Relaxed crystal structures

PdGa (P213), relaxed in PBE:
{"group": "P2_13", "cell": {"a": 4.961}, "sites": [["Pd", "4a", 0.3589, 0.3589, 0.3589], ["Ga", "4a", 0.6574, 0.6574, 0.6574]]}

Pd7Ga3 (C2/m), relaxed in PBE:
{"group": "C2/m", "cell": {"a": 13.739, "b": 4.118, "c": 5.524, "beta": 105.15}, "sites": [["Ga", "2a", 0, 0, 0], ["Pd", "2c", 0, 0, 0.5], ["Pd", "4i", 0.0823, 0.5, 0.8562], ["Pd", "4i", 0.1255, 0.5, 0.3857], ["Ga", "4i", 0.1912, 0, 0.6631], ["Pd", "4i", 0.206, 0, 0.1389]]}

Pd13Ga5 (C2/m), relaxed in PBE:
{"group": "C2/m", "cell": {"a": 24.35, "b": 4.114, "c": 5.495, "beta": 98.63}, "sites": [["Ga", "2a", 0, 0, 0], ["Pd", "2c", 0, 0, 0.5], ["Pd", "4i", 0.0441, 0.5, 0.2264], ["Pd", "4i", 0.069, 0.5, 0.7409], ["Ga", "4i", 0.1108, 0, 0.5654], ["Pd", "4i", 0.1113, 0, 0.0693], ["Pd", "4i", 0.1588, 0.5, 0.4056], ["Pd", "4i", 0.1819, 0.5, 0.9211], ["Ga", "4i", 0.2162, 0, 0.1799], ["Pd", "4i", 0.226, 0, 0.6538]]}

Pd3Ga (Pm-3m), relaxed in PBE:
{"group": "Pm-3m", "cell": {"a": 3.923}, "sites": [["Ga", "1a", 0, 0, 0], ["Pd", "3c", 0, 0.5, 0.5]]}

Pd3Ga (I4/mmm), relaxed in PBE:
{"group": "I4/mmm", "cell": {"a": 4.072, "c": 7.284}, "sites": [["Ga", "2a", 0, 0, 0], ["Pd", "2b", 0, 0, 0.5], ["Pd", "4d", 0, 0.5, 0.25]]}

Pd4Ga (I4/m), relaxed in PBE:
{"group": "I4/m", "cell": {"a": 6.147, "c": 4.001}, "sites": [["Ga", "2a", 0, 0, 0], ["Pd", "8h", 0.2011, 0.3968, 0]]}

Pd7Ga2 (C2/m), relaxed in PBE:
{"group": "C2/m", "cell": {"a": 8.518, "b": 4.023, "c": 8.225, "beta": 105.28}, "sites": [["Pd", "2a", 0, 0, 0], ["Pd", "4i", 0.3343, 0, 0.1118], ["Ga", "4i", 0.6698, 0, 0.2223], ["Pd", "4i", 0.0015, 0, 0.3306], ["Pd", "4i", 0.3345, 0, 0.4489]]}

Pd7Ga2 (P-1), relaxed in PBE:
{"group": "P-1", "cell": {"a": 4.723, "b": 7.347, "c": 8.243, "alpha": 81.19, "beta": 76.79, "gamma": 80.55}, "sites": [["Pd", "2i", 0.189, 0.2722, 0.0175], ["Pd", "2i", 0.2403, 0.5884, 0.4597], ["Pd", "2i", 0.2437, 0.9229, 0.564], ["Pd", "2i", 0.2589, 0.2522, 0.3373], ["Pd", "2i", 0.2596, 0.2569, 0.6793], ["Pd", "2i", 0.2876, 0.5934, 0.1233], ["Pd", "2i", 0.2901, 0.9288, 0.9038], ["Ga", "2i", 0.2237, 0.9219, 0.2331], ["Ga", "2i", 0.2516, 0.5897, 0.7775]]}

Pd3Ga (P63/mmc), relaxed in PBE:
{"group": "P6_3/mmc", "cell": {"a": 5.609, "c": 4.439}, "sites": [["Ga", "2c", "1/3", "2/3", 0.25], ["Pd", "6h", 0.8316, 0.6632, 0.25]]}

Pd3In (P63/mmc), relaxed in PBE:
{"group": "P6_3/mmc", "cell": {"a": 5.747, "c": 4.612}, "sites": [["In", "2c", "1/3", "2/3", 0.25], ["Pd", "6h", 0.8348, 0.6696, 0.25]]}

Pd3Ga (Pnma), relaxed in PBE:
{"group": "Pnma", "cell": {"a": 5.445, "b": 8.247, "c": 5.418}, "sites": [["Pd", "8d", 0.1933, 0.009, 0.3063], ["Pd", "4c", -0.0035, 0.25, 0.9791], ["Ga", "4c", 0.9753, 0.25, 0.4887]]}
